Relaxed structures from a DFT study of NO adsorbed on bare C54-TiSi2(001)

They can include metastable forms and reference structures, such as a clean host or a free molecule. Learned potentials proposed many of the starting structures, and made any amorphous part.

A slab (NOSi64Ti32), relaxed in r2SCAN+rVV10 with the first 48 atoms held:
98
Lattice="12.5473 0 0 -1.763 12.492 0 0 0 23" pbc="T T F"
Si 4.962 0.254 5
Ti 2.242 0.781 5
Si 12.07 1.307 5
Si 9.447 1.816 5
Ti 6.727 2.342 5
Si 4.008 2.869 5
Si 1.384 3.377 5
Ti 11.212 3.904 5
Si 8.493 4.43 5
Si 5.869 4.939 5
Ti 3.15 5.465 5
Si 0.43 5.992 5
Si 10.354 6.5 5
Ti 7.635 7.027 5
Si 4.915 7.553 5
Si 2.292 8.062 5
Ti -0.428 8.588 5
Si 9.4 9.115 5
Si 6.776 9.623 5
Ti 4.057 10.15 5
Si 1.337 10.676 5
Si -1.286 11.184 5
Ti 8.542 11.711 5
Si 5.822 12.238 5
Ti 0 0 7.127
Si 9.828 0.527 7.127
Si 7.204 1.035 7.127
Ti 4.485 1.562 7.127
Si 1.765 2.088 7.127
Si 11.689 2.596 7.127
Ti 8.97 3.123 7.127
Si 6.25 3.65 7.127
Si 3.627 4.158 7.127
Ti 0.907 4.684 7.127
Si 10.735 5.211 7.127
Si 8.112 5.719 7.127
Ti 5.392 6.246 7.127
Si 2.673 6.773 7.127
Si 0.049 7.281 7.127
Ti 9.877 7.808 7.127
Si 7.157 8.334 7.127
Si 4.534 8.842 7.127
Ti 1.815 9.369 7.127
Si -0.905 9.896 7.127
Si 9.019 10.404 7.127
Ti 6.299 10.931 7.127
Si 3.58 11.457 7.127
Si 0.956 11.965 7.127
Si 5.415 2.609 9.237
Ti 2.681 3.121 9.247
Ti -0.873 6.244 9.238
Si 6.307 7.285 9.238
Si 5.337 9.913 9.23
Si 3.548 0.56 9.311
Si 0.915 1.063 9.265
Ti 10.76 1.574 9.334
Si 8.026 2.117 9.267
Si -0.051 3.697 9.286
Si 9.874 4.204 9.255
Ti 7.162 4.713 9.287
Si 4.456 5.193 9.251
Si 1.847 5.676 9.282
Si 8.94 6.794 9.265
Ti 3.587 7.798 9.332
Si 0.903 8.304 9.251
Si 10.799 8.793 9.292
Ti 8.079 9.363 9.275
Si 2.762 10.419 9.296
Si 9.853 11.441 9.265
Ti 6.273 0.008 9.374
Ti 0.014 10.931 9.353
Si 7.182 11.935 9.369
Ti 5.796 8.634 11.324
Si 11.285 0.073 11.398
Si 5.615 1.455 11.357
Ti 0.38 2.394 11.393
Si 10.22 3.088 11.366
Si 7.63 3.352 11.371
Ti 4.971 3.913 11.397
Si 2.251 4.346 11.431
Si -0.471 5.03 11.436
Ti 9.378 5.514 11.414
Si 6.685 6.159 11.403
Si 4.131 6.339 11.365
Ti 1.395 6.958 11.389
Si 8.649 8.031 11.364
Si 2.955 9.233 11.419
Si 0.473 9.37 11.389
Ti 10.394 10.128 11.392
Si 7.665 10.641 11.446
Ti 2.342 11.734 11.439
Si -0.467 12.461 11.402
Ti 8.549 0.91 11.492
Si 3.07 1.954 11.494
Si 11.252 7.428 11.451
Si 4.986 11.504 12.114
N 6.199 10.246 12.345
O 7.556 0.267 12.906

A slab (NOSi64Ti32), relaxed in r2SCAN+rVV10 with the first 48 atoms held:
98
Lattice="12.5473 0 0 -1.763 12.492 0 0 0 23" pbc="T T F"
Si 4.962 0.254 5
Ti 2.242 0.781 5
Si 12.07 1.307 5
Si 9.447 1.816 5
Ti 6.727 2.342 5
Si 4.008 2.869 5
Si 1.384 3.377 5
Ti 11.212 3.904 5
Si 8.493 4.43 5
Si 5.869 4.939 5
Ti 3.15 5.465 5
Si 0.43 5.992 5
Si 10.354 6.5 5
Ti 7.635 7.027 5
Si 4.915 7.553 5
Si 2.292 8.062 5
Ti -0.428 8.588 5
Si 9.4 9.115 5
Si 6.776 9.623 5
Ti 4.057 10.15 5
Si 1.337 10.676 5
Si -1.286 11.184 5
Ti 8.542 11.711 5
Si 5.822 12.238 5
Ti 0 0 7.127
Si 9.828 0.527 7.127
Si 7.204 1.035 7.127
Ti 4.485 1.562 7.127
Si 1.765 2.088 7.127
Si 11.689 2.596 7.127
Ti 8.97 3.123 7.127
Si 6.25 3.65 7.127
Si 3.627 4.158 7.127
Ti 0.907 4.684 7.127
Si 10.735 5.211 7.127
Si 8.112 5.719 7.127
Ti 5.392 6.246 7.127
Si 2.673 6.773 7.127
Si 0.049 7.281 7.127
Ti 9.877 7.808 7.127
Si 7.157 8.334 7.127
Si 4.534 8.842 7.127
Ti 1.815 9.369 7.127
Si -0.905 9.896 7.127
Si 9.019 10.404 7.127
Ti 6.299 10.931 7.127
Si 3.58 11.457 7.127
Si 0.956 11.965 7.127
Ti 6.262 0.005 9.25
Ti 11.655 6.239 9.246
Ti 8.109 9.387 9.241
Si 3.531 0.55 9.286
Si 0.895 1.061 9.254
Ti 10.747 1.557 9.346
Si 8.045 2.086 9.265
Si 5.407 2.565 9.308
Ti 2.705 3.106 9.258
Si -0.056 3.7 9.289
Si 9.871 4.197 9.25
Ti 7.175 4.699 9.35
Si 4.527 5.184 9.28
Si 1.847 5.661 9.26
Si 8.964 6.817 9.303
Si 6.296 7.331 9.262
Ti 3.619 7.81 9.338
Si 0.915 8.28 9.259
Si 10.846 8.788 9.289
Si 5.363 9.951 9.271
Si 2.746 10.399 9.271
Ti 0.04 10.915 9.346
Si 9.885 11.422 9.256
Si 7.232 11.928 9.282
Si 4.163 6.428 11.341
Si 11.261 0.022 11.39
Ti 8.562 0.759 11.386
Si 3.104 1.781 11.443
Ti 0.313 2.361 11.383
Si 10.154 3.053 11.364
Si 7.57 3.174 11.382
Ti 4.745 3.835 11.405
Si 2.03 4.292 11.402
Ti 9.455 5.513 11.404
Si 7.022 6.378 11.368
Ti 1.523 6.926 11.385
Ti 5.841 8.684 11.386
Si 3.083 9.278 11.407
Si 0.553 9.358 11.396
Ti 10.413 10.093 11.387
Si 7.645 10.65 11.422
Si 4.962 11.249 11.42
Ti 2.183 11.708 11.387
Si -0.521 12.444 11.376
Si 5.752 1.206 11.456
Si -0.384 5.066 11.476
Si 11.327 7.447 11.471
Si 8.508 8.315 11.548
N 3.178 5.319 12.235
O 5.565 6.716 12.314

A slab (NOSi64Ti32), relaxed in r2SCAN+rVV10 with the first 48 atoms held:
98
Lattice="12.5473 0 0 -1.763 12.492 0 0 0 23" pbc="T T F"
Si 4.962 0.254 5
Ti 2.242 0.781 5
Si 12.07 1.307 5
Si 9.447 1.816 5
Ti 6.727 2.342 5
Si 4.008 2.869 5
Si 1.384 3.377 5
Ti 11.212 3.904 5
Si 8.493 4.43 5
Si 5.869 4.939 5
Ti 3.15 5.465 5
Si 0.43 5.992 5
Si 10.354 6.5 5
Ti 7.635 7.027 5
Si 4.915 7.553 5
Si 2.292 8.062 5
Ti -0.428 8.588 5
Si 9.4 9.115 5
Si 6.776 9.623 5
Ti 4.057 10.15 5
Si 1.337 10.676 5
Si -1.286 11.184 5
Ti 8.542 11.711 5
Si 5.822 12.238 5
Ti 0 0 7.127
Si 9.828 0.527 7.127
Si 7.204 1.035 7.127
Ti 4.485 1.562 7.127
Si 1.765 2.088 7.127
Si 11.689 2.596 7.127
Ti 8.97 3.123 7.127
Si 6.25 3.65 7.127
Si 3.627 4.158 7.127
Ti 0.907 4.684 7.127
Si 10.735 5.211 7.127
Si 8.112 5.719 7.127
Ti 5.392 6.246 7.127
Si 2.673 6.773 7.127
Si 0.049 7.281 7.127
Ti 9.877 7.808 7.127
Si 7.157 8.334 7.127
Si 4.534 8.842 7.127
Ti 1.815 9.369 7.127
Si -0.905 9.896 7.127
Si 9.019 10.404 7.127
Ti 6.299 10.931 7.127
Si 3.58 11.457 7.127
Si 0.956 11.965 7.127
Si 0.896 1.077 9.12
Ti 2.692 3.152 9.245
Si 10.844 8.785 9.241
Ti 8.099 9.352 9.226
Si 3.472 0.6 9.325
Si 8.089 2.093 9.329
Si 5.401 2.774 9.269
Si -0.056 3.538 9.261
Si 9.985 4.12 9.292
Ti 7.268 4.687 9.289
Si 2.007 5.735 9.312
Si 8.956 6.8 9.287
Si 6.32 7.285 9.273
Ti 3.574 7.887 9.277
Si 0.869 8.362 9.284
Si 5.342 9.939 9.259
Si 2.717 10.442 9.297
Ti 0.001 10.984 9.333
Si 9.866 11.42 9.259
Si 7.225 11.942 9.294
Ti 6.215 0.101 9.42
Ti 10.78 1.52 9.373
Si 4.438 5.089 9.381
Ti -0.812 6.141 9.371
Si 1.117 4.45 11.191
O 4.665 5.333 11.158
Ti 1.723 1.571 11.291
Si 4.323 1.854 11.34
Ti 10.28 10.005 11.344
Ti 6.89 2.918 11.404
Si 9.65 2.915 11.379
Ti 9.223 5.421 11.367
Si 6.199 6.161 11.412
Ti 1.319 7.084 11.437
Si 11.104 7.622 11.416
Si 8.473 8.091 11.432
Ti 5.803 8.596 11.398
Si 3.088 9.252 11.433
Si 7.633 10.581 11.388
Si 4.95 11.034 11.427
Ti 2.17 11.735 11.444
Ti 8.544 0.614 11.492
N 7.282 4.85 11.51
Si 0.444 9.554 11.456
Si 9.493 12.338 11.464
Si 3.8 6.895 11.726
Si -0.433 11.639 12
Si 11.721 5.524 12.125
Si 11.615 1.987 12.162
Si 6.079 0.589 12.325

A slab (NOSi64Ti32), relaxed in rev-vdW-DF2 with the first 48 atoms held:
98
Lattice="12.6175 0 0 -1.7729 12.5619 0 0 0 23.1288" pbc="T T F"
Si 4.99 0.255 5.028
Ti 2.255 0.785 5.028
Si 12.138 1.314 5.028
Si 9.5 1.826 5.028
Ti 6.765 2.355 5.028
Si 4.03 2.885 5.028
Si 1.392 3.396 5.028
Ti 11.275 3.926 5.028
Si 8.541 4.455 5.028
Si 5.902 4.967 5.028
Ti 3.168 5.496 5.028
Si 0.432 6.026 5.028
Si 10.412 6.536 5.028
Ti 7.678 7.066 5.028
Si 4.942 7.595 5.028
Si 2.305 8.107 5.028
Ti -0.43 8.636 5.028
Si 9.453 9.166 5.028
Si 6.814 9.677 5.028
Ti 4.08 10.207 5.028
Si 1.344 10.736 5.028
Si -1.293 11.247 5.028
Ti 8.59 11.777 5.028
Si 5.855 12.306 5.028
Ti 0 0 7.167
Si 9.883 0.53 7.167
Si 7.244 1.041 7.167
Ti 4.51 1.571 7.167
Si 1.775 2.1 7.167
Si 11.755 2.611 7.167
Ti 9.02 3.141 7.167
Si 6.285 3.67 7.167
Si 3.647 4.181 7.167
Ti 0.912 4.71 7.167
Si 10.795 5.24 7.167
Si 8.157 5.751 7.167
Ti 5.422 6.281 7.167
Si 2.688 6.811 7.167
Si 0.049 7.322 7.167
Ti 9.932 7.852 7.167
Si 7.197 8.381 7.167
Si 4.559 8.892 7.167
Ti 1.825 9.421 7.167
Si -0.91 9.951 7.167
Si 9.069 10.462 7.167
Ti 6.334 10.992 7.167
Si 3.6 11.521 7.167
Si 0.961 12.032 7.167
Ti 6.31 0.002 9.297
Si 3.598 0.557 9.306
Si 0.902 1.041 9.308
Si 8.11 2.076 9.315
Si -0.047 3.729 9.316
Si 9.921 4.21 9.317
Si 4.512 5.213 9.348
Si 1.858 5.734 9.313
Ti -0.884 6.272 9.31
Si 8.988 6.854 9.343
Si 6.336 7.352 9.309
Si 0.906 8.364 9.316
Si 10.879 8.841 9.343
Ti 8.14 9.416 9.295
Si 5.398 9.989 9.338
Si 2.746 10.474 9.311
Si 9.933 11.474 9.309
Si 7.277 11.982 9.342
Ti 10.826 1.563 9.397
Si 5.439 2.582 9.382
Ti 2.666 3.132 9.35
Ti 7.228 4.711 9.383
Ti 3.624 7.858 9.354
Ti 0.029 10.989 9.386
Ti 8.617 0.736 11.444
Ti 0.348 2.372 11.371
Ti 9.404 5.531 11.448
Si 6.687 6.235 11.446
Si 4.105 6.425 11.444
Ti 1.441 7.039 11.443
Si 3.113 9.315 11.449
Ti 10.453 10.149 11.45
Ti 2.237 11.813 11.424
Si 11.34 0.031 11.452
Si 5.829 1.209 11.508
Si 3.172 1.77 11.537
Si 10.283 3.078 11.455
Si 7.742 3.183 11.458
Si 2.224 4.486 11.547
Si -0.416 5.04 11.538
Si 11.312 7.459 11.535
Si 8.557 8.194 11.514
Ti 5.805 8.671 11.453
Si 0.566 9.52 11.451
Si 7.684 10.619 11.52
Si 4.98 11.325 11.488
Si -0.51 12.477 11.484
Ti 5.072 3.942 11.616
N 3.305 3.33 12.581
O 4.375 3.698 13.406

A slab (NOSi64Ti32), relaxed in vdW-DF2 with the first 48 atoms held:
98
Lattice="12.8861 0 0 -1.8106 12.8293 0 0 0 23.621" pbc="T T F"
Si 5.096 0.261 5.135
Ti 2.303 0.802 5.135
Si 12.396 1.342 5.135
Si 9.702 1.865 5.135
Ti 6.909 2.405 5.135
Si 4.116 2.946 5.135
Si 1.421 3.468 5.135
Ti 11.515 4.009 5.135
Si 8.722 4.55 5.135
Si 6.028 5.072 5.135
Ti 3.235 5.613 5.135
Si 0.442 6.154 5.135
Si 10.634 6.676 5.135
Ti 7.841 7.217 5.135
Si 5.048 7.757 5.135
Si 2.354 8.28 5.135
Ti -0.44 8.82 5.135
Si 9.654 9.361 5.135
Si 6.959 9.883 5.135
Ti 4.166 10.424 5.135
Si 1.373 10.964 5.135
Si -1.321 11.486 5.135
Ti 8.773 12.027 5.135
Si 5.979 12.568 5.135
Ti 0 0 7.319
Si 10.093 0.541 7.319
Si 7.399 1.063 7.319
Ti 4.606 1.604 7.319
Si 1.813 2.144 7.319
Si 12.005 2.666 7.319
Ti 9.212 3.207 7.319
Si 6.419 3.749 7.319
Si 3.725 4.27 7.319
Ti 0.931 4.811 7.319
Si 11.025 5.352 7.319
Si 8.331 5.873 7.319
Ti 5.538 6.415 7.319
Si 2.745 6.956 7.319
Si 0.05 7.478 7.319
Ti 10.144 8.019 7.319
Si 7.35 8.559 7.319
Si 4.656 9.081 7.319
Ti 1.864 9.622 7.319
Si -0.929 10.163 7.319
Si 9.262 10.685 7.319
Ti 6.469 11.226 7.319
Si 3.677 11.766 7.319
Si 0.982 12.288 7.319
Si 8.396 2.045 9.415
Si 3.744 0.583 9.533
Si 0.937 0.993 9.469
Si 5.4 2.732 9.49
Ti 2.693 3.178 9.518
Si -0.131 3.816 9.518
Ti 7.415 4.777 9.545
Si 4.614 5.404 9.525
Si 1.915 5.814 9.472
Si 9.226 6.952 9.48
Si 6.518 7.432 9.511
Si 1.023 8.484 9.457
Si 10.999 9.112 9.472
Ti 8.312 9.608 9.532
Si 5.454 10.188 9.544
Si 10.115 11.815 9.486
Si 7.445 12.19 9.495
Ti 6.463 0.012 9.6
Ti 11.029 1.635 9.561
Si 10.173 4.275 9.571
Ti -0.888 6.43 9.64
Ti 3.669 8.047 9.562
Si 2.847 10.648 9.57
Ti 0.083 11.2 9.577
Si 7.057 2.582 11.327
Si -0.388 8.912 11.427
Ti 0.455 2.362 11.493
Ti 8.813 0.68 11.615
Ti 9.58 5.758 11.647
Ti 1.469 7.037 11.642
Ti 6.056 8.779 11.604
Ti 10.512 10.475 11.6
Si 11.694 0.195 11.652
Si 9.693 3.155 11.745
Si 6.766 6.235 11.677
Si 4.257 6.598 11.656
Si 2.141 9.544 11.745
Ti 2.401 12.135 11.663
Si -0.551 12.639 11.695
Si 3.038 1.655 11.813
Ti 5.074 4.071 11.761
Si 2.232 4.514 11.754
Si 7.756 11.011 11.783
Si 5.216 11.268 11.8
Si -0.255 4.803 11.891
Si 8.591 8.855 12.181
Si 6.298 0.549 12.521
Si 11.768 6.854 12.558
N 3.325 3.288 12.705
O 4.446 3.653 13.562

A slab (NOSi64Ti32), relaxed in optB88-vdW with the first 48 atoms held:
98
Lattice="12.6778 0 0 -1.7814 12.6219 0 0 0 23.2392" pbc="T T F"
Si 5.014 0.257 5.052
Ti 2.265 0.789 5.052
Si 12.195 1.321 5.052
Si 9.545 1.835 5.052
Ti 6.797 2.366 5.052
Si 4.05 2.899 5.052
Si 1.398 3.412 5.052
Ti 11.329 3.945 5.052
Si 8.581 4.476 5.052
Si 5.93 4.99 5.052
Ti 3.183 5.522 5.052
Si 0.434 6.054 5.052
Si 10.462 6.568 5.052
Ti 7.714 7.1 5.052
Si 4.966 7.632 5.052
Si 2.316 8.146 5.052
Ti -0.433 8.677 5.052
Si 9.498 9.21 5.052
Si 6.847 9.723 5.052
Ti 4.099 10.256 5.052
Si 1.351 10.787 5.052
Si -1.299 11.3 5.052
Ti 8.631 11.833 5.052
Si 5.883 12.365 5.052
Ti 0 0 7.201
Si 9.93 0.532 7.201
Si 7.279 1.046 7.201
Ti 4.532 1.578 7.201
Si 1.783 2.11 7.201
Si 11.811 2.623 7.201
Ti 9.063 3.156 7.201
Si 6.315 3.688 7.201
Si 3.665 4.201 7.201
Ti 0.916 4.733 7.201
Si 10.847 5.265 7.201
Si 8.196 5.779 7.201
Ti 5.448 6.311 7.201
Si 2.701 6.843 7.201
Si 0.049 7.357 7.201
Ti 9.98 7.889 7.201
Si 7.231 8.421 7.201
Si 4.581 8.934 7.201
Ti 1.834 9.466 7.201
Si -0.914 9.999 7.201
Si 9.113 10.512 7.201
Ti 6.364 11.045 7.201
Si 3.617 11.576 7.201
Si 0.966 12.089 7.201
Ti 6.338 0.003 9.329
Si 3.615 0.567 9.341
Si 0.896 1.046 9.348
Si -0.052 3.754 9.349
Ti -0.886 6.3 9.348
Si 6.365 7.387 9.349
Ti 8.178 9.461 9.329
Si 9.983 11.523 9.349
Ti 10.874 1.569 9.448
Si 8.149 2.088 9.357
Si 5.463 2.59 9.429
Ti 2.672 3.148 9.387
Si 9.965 4.235 9.36
Ti 7.265 4.734 9.426
Si 4.54 5.234 9.388
Si 1.871 5.755 9.351
Si 9.032 6.896 9.388
Ti 3.643 7.898 9.403
Si 0.914 8.404 9.358
Si 10.931 8.874 9.384
Si 5.423 10.049 9.382
Si 2.754 10.526 9.351
Ti 0.027 11.043 9.439
Si 7.311 12.031 9.382
Ti 0.334 2.392 11.397
Ti 8.665 0.733 11.474
Si 10.312 3.113 11.508
Si 7.777 3.18 11.513
Ti 9.447 5.569 11.485
Si 6.718 6.283 11.496
Si 4.14 6.431 11.484
Ti 1.473 7.071 11.477
Ti 5.815 8.714 11.483
Si 3.116 9.393 11.499
Si 0.575 9.54 11.501
Ti 10.512 10.183 11.48
Si 4.995 11.404 11.545
Ti 2.235 11.881 11.454
Si -0.533 12.564 11.539
Si 9.613 12.618 11.505
Si 5.856 1.195 11.56
Si 3.161 1.771 11.59
Si 2.216 4.501 11.607
Si -0.402 5.071 11.607
Si 11.414 7.416 11.632
Si 8.574 8.271 11.586
Si 7.718 10.64 11.585
Ti 5.112 3.964 11.657
N 3.322 3.34 12.603
O 4.399 3.702 13.44

A slab (NOSi64Ti32), relaxed in RPBE with the first 48 atoms held:
98
Lattice="12.7079 0 0 -1.7856 12.6519 0 0 0 23.2944" pbc="T T F"
Si 5.026 0.257 5.064
Ti 2.271 0.791 5.064
Si 12.225 1.324 5.064
Si 9.568 1.839 5.064
Ti 6.813 2.372 5.064
Si 4.059 2.906 5.064
Si 1.402 3.42 5.064
Ti 11.355 3.954 5.064
Si 8.602 4.487 5.064
Si 5.944 5.002 5.064
Ti 3.19 5.535 5.064
Si 0.435 6.069 5.064
Si 10.486 6.583 5.064
Ti 7.733 7.117 5.064
Si 4.978 7.65 5.064
Si 2.321 8.165 5.064
Ti -0.433 8.698 5.064
Si 9.52 9.232 5.064
Si 6.863 9.746 5.064
Ti 4.109 10.28 5.064
Si 1.354 10.813 5.064
Si -1.302 11.327 5.064
Ti 8.651 11.861 5.064
Si 5.896 12.395 5.064
Ti 0 0 7.218
Si 9.954 0.534 7.218
Si 7.296 1.048 7.218
Ti 4.542 1.582 7.218
Si 1.788 2.115 7.218
Si 11.839 2.629 7.218
Ti 9.085 3.163 7.218
Si 6.33 3.697 7.218
Si 3.673 4.211 7.218
Ti 0.919 4.744 7.218
Si 10.872 5.278 7.218
Si 8.216 5.792 7.218
Ti 5.461 6.326 7.218
Si 2.707 6.86 7.218
Si 0.05 7.374 7.218
Ti 10.003 7.908 7.218
Si 7.249 8.441 7.218
Si 4.592 8.955 7.218
Ti 1.838 9.489 7.218
Si -0.917 10.023 7.218
Si 9.134 10.537 7.218
Ti 6.38 11.071 7.218
Si 3.626 11.604 7.218
Si 0.968 12.118 7.218
Ti 6.353 0.003 9.36
Si 3.618 0.562 9.375
Si 0.911 1.052 9.375
Si 8.164 2.089 9.381
Ti 2.688 3.155 9.418
Si -0.051 3.754 9.386
Si 9.994 4.242 9.383
Si 4.544 5.246 9.414
Si 1.875 5.772 9.382
Ti -0.891 6.317 9.372
Si 9.047 6.904 9.414
Si 6.384 7.408 9.374
Ti 3.65 7.914 9.421
Si 0.91 8.421 9.381
Si 10.96 8.904 9.415
Ti 8.197 9.483 9.358
Si 5.431 10.063 9.408
Si 2.767 10.551 9.377
Si 9.999 11.555 9.375
Si 7.335 12.066 9.413
Ti 10.903 1.574 9.463
Si 5.484 2.601 9.45
Ti 7.279 4.744 9.45
Ti 0.028 11.067 9.455
Si 11.428 0.027 11.527
Ti 8.674 0.74 11.53
Ti 0.352 2.391 11.459
Si 10.36 3.109 11.53
Si 7.803 3.2 11.531
Ti 9.477 5.572 11.535
Si 6.736 6.29 11.519
Si 4.14 6.463 11.515
Ti 1.45 7.086 11.525
Ti 5.847 8.734 11.539
Si 3.134 9.393 11.523
Si 0.569 9.572 11.524
Ti 10.523 10.222 11.536
Ti 2.253 11.9 11.506
Si 5.871 1.222 11.579
Si 3.211 1.789 11.613
Si 2.256 4.521 11.624
Si -0.41 5.072 11.606
Si 11.39 7.516 11.61
Si 8.622 8.255 11.591
Si 7.733 10.699 11.594
Si 5.018 11.404 11.565
Si -0.509 12.582 11.554
Ti 5.097 3.966 11.716
N 3.327 3.35 12.699
O 4.401 3.719 13.525

The free adsorbate (NO, net moment 1 μB), relaxed in optB88-vdW:
2
NO
N 0.578 -0.019 0.006
O -0.578 0.019 -0.006

A slab (NOSi64Ti32), relaxed in rev-vdW-DF2 with the first 48 atoms held:
98
Lattice="12.6175 0 0 -1.7729 12.5619 0 0 0 23.1288" pbc="T T F"
Si 4.99 0.255 5.028
Ti 2.255 0.785 5.028
Si 12.138 1.314 5.028
Si 9.5 1.826 5.028
Ti 6.765 2.355 5.028
Si 4.03 2.885 5.028
Si 1.392 3.396 5.028
Ti 11.275 3.926 5.028
Si 8.541 4.455 5.028
Si 5.902 4.967 5.028
Ti 3.168 5.496 5.028
Si 0.432 6.026 5.028
Si 10.412 6.536 5.028
Ti 7.678 7.066 5.028
Si 4.942 7.595 5.028
Si 2.305 8.107 5.028
Ti -0.43 8.636 5.028
Si 9.453 9.166 5.028
Si 6.814 9.677 5.028
Ti 4.08 10.207 5.028
Si 1.344 10.736 5.028
Si -1.293 11.247 5.028
Ti 8.59 11.777 5.028
Si 5.855 12.306 5.028
Ti 0 0 7.167
Si 9.883 0.53 7.167
Si 7.244 1.041 7.167
Ti 4.51 1.571 7.167
Si 1.775 2.1 7.167
Si 11.755 2.611 7.167
Ti 9.02 3.141 7.167
Si 6.285 3.67 7.167
Si 3.647 4.181 7.167
Ti 0.912 4.71 7.167
Si 10.795 5.24 7.167
Si 8.157 5.751 7.167
Ti 5.422 6.281 7.167
Si 2.688 6.811 7.167
Si 0.049 7.322 7.167
Ti 9.932 7.852 7.167
Si 7.197 8.381 7.167
Si 4.559 8.892 7.167
Ti 1.825 9.421 7.167
Si -0.91 9.951 7.167
Si 9.069 10.462 7.167
Ti 6.334 10.992 7.167
Si 3.6 11.521 7.167
Si 0.961 12.032 7.167
Si 3.559 0.554 9.323
Si 0.889 1.061 9.308
Si 8.095 2.108 9.318
Si 5.425 2.608 9.33
Ti 2.713 3.129 9.314
Si -0.055 3.717 9.338
Si 9.923 4.213 9.304
Si 4.551 5.234 9.324
Si 1.85 5.704 9.312
Ti 11.723 6.275 9.299
Si 6.34 7.35 9.311
Si 0.92 8.336 9.31
Si 10.897 8.842 9.338
Ti 8.157 9.434 9.291
Si 5.407 9.981 9.303
Si 2.754 10.445 9.325
Si 9.946 11.489 9.309
Si 7.265 11.995 9.325
Ti 6.293 0.009 9.35
Ti 10.806 1.562 9.386
Ti 7.214 4.722 9.392
Si 9.025 6.852 9.358
Ti 3.637 7.855 9.386
Ti 0.042 10.979 9.391
Ti 8.583 0.76 11.424
Ti 0.33 2.371 11.437
Si 10.251 3.044 11.428
Ti 4.754 3.893 11.439
Si 7.047 6.345 11.442
Si 4.16 6.492 11.407
Ti 1.505 6.985 11.442
Ti 5.887 8.692 11.424
Ti 10.443 10.15 11.448
Si 5.059 11.184 11.447
Ti 2.223 11.785 11.418
Si -0.532 12.483 11.444
Si 11.298 0.043 11.454
Si 5.704 1.385 11.475
Si 3.107 1.762 11.497
Si 7.638 3.219 11.458
Si 2.023 4.343 11.453
Ti 9.511 5.524 11.463
Si 11.353 7.496 11.532
Si 3.097 9.318 11.489
Si 0.536 9.441 11.457
Si 7.673 10.707 11.49
Si -0.398 5.103 11.559
Si 8.558 8.32 11.588
N 3.212 5.328 12.295
O 5.586 6.765 12.386

A slab (NOSi64Ti32), relaxed in vdW-DF2 with the first 48 atoms held:
98
Lattice="12.8861 0 0 -1.8106 12.8293 0 0 0 23.621" pbc="T T F"
Si 5.096 0.261 5.135
Ti 2.303 0.802 5.135
Si 12.396 1.342 5.135
Si 9.702 1.865 5.135
Ti 6.909 2.405 5.135
Si 4.116 2.946 5.135
Si 1.421 3.468 5.135
Ti 11.515 4.009 5.135
Si 8.722 4.55 5.135
Si 6.028 5.072 5.135
Ti 3.235 5.613 5.135
Si 0.442 6.154 5.135
Si 10.634 6.676 5.135
Ti 7.841 7.217 5.135
Si 5.048 7.757 5.135
Si 2.354 8.28 5.135
Ti -0.44 8.82 5.135
Si 9.654 9.361 5.135
Si 6.959 9.883 5.135
Ti 4.166 10.424 5.135
Si 1.373 10.964 5.135
Si -1.321 11.486 5.135
Ti 8.773 12.027 5.135
Si 5.979 12.568 5.135
Ti 0 0 7.319
Si 10.093 0.541 7.319
Si 7.399 1.063 7.319
Ti 4.606 1.604 7.319
Si 1.813 2.144 7.319
Si 12.005 2.666 7.319
Ti 9.212 3.207 7.319
Si 6.419 3.749 7.319
Si 3.725 4.27 7.319
Ti 0.931 4.811 7.319
Si 11.025 5.352 7.319
Si 8.331 5.873 7.319
Ti 5.538 6.415 7.319
Si 2.745 6.956 7.319
Si 0.05 7.478 7.319
Ti 10.144 8.019 7.319
Si 7.35 8.559 7.319
Si 4.656 9.081 7.319
Ti 1.864 9.622 7.319
Si -0.929 10.163 7.319
Si 9.262 10.685 7.319
Ti 6.469 11.226 7.319
Si 3.677 11.766 7.319
Si 0.982 12.288 7.319
Si 10.232 4.236 9.435
Si 3.682 0.543 9.468
Si 0.934 1.035 9.469
Ti 11.035 1.624 9.545
Si 8.282 2.218 9.54
Si 5.535 2.601 9.484
Ti 2.788 3.177 9.525
Si -0.046 3.759 9.51
Ti 7.354 4.807 9.498
Si 4.593 5.433 9.496
Si 9.355 6.86 9.498
Si 6.333 7.466 9.541
Si 10.997 9.103 9.534
Si 5.668 10.125 9.478
Si 2.703 10.688 9.452
Ti 0.009 11.219 9.533
Si 10.01 11.858 9.494
Ti 4.637 12.782 9.541
Si 1.977 5.858 9.604
Ti -0.887 6.428 9.639
Ti 3.697 8.045 9.571
Si 0.928 8.59 9.552
Ti 8.297 9.634 9.614
Si 7.413 12.285 9.554
Si 7.963 7.199 11.365
Si 4.284 10.57 11.39
Si 5.97 1.443 11.647
Si 3.399 1.67 11.644
Ti 0.606 2.383 11.581
Ti 4.932 3.975 11.559
Ti 9.56 5.2 11.624
Ti 10.524 10.579 11.593
Ti 2.223 12.001 11.586
Si -0.581 12.686 11.608
Ti 8.87 1.004 11.654
Si 7.567 3.415 11.698
Si 2.207 4.498 11.697
Ti 1.113 7.143 11.711
Si 0.863 9.75 11.726
Si -0.24 4.813 11.775
Si 11.691 8.361 11.786
Ti 5.89 8.635 11.816
Si 6.882 11.171 11.755
Si 11.674 0.295 11.928
Si 10.97 2.502 12.201
Si 8.387 9.401 12.44
Si 3.567 6.813 12.598
N 3.611 5.067 12.653
Si 11.507 6.4 13.019
O 4.953 7.564 13.085
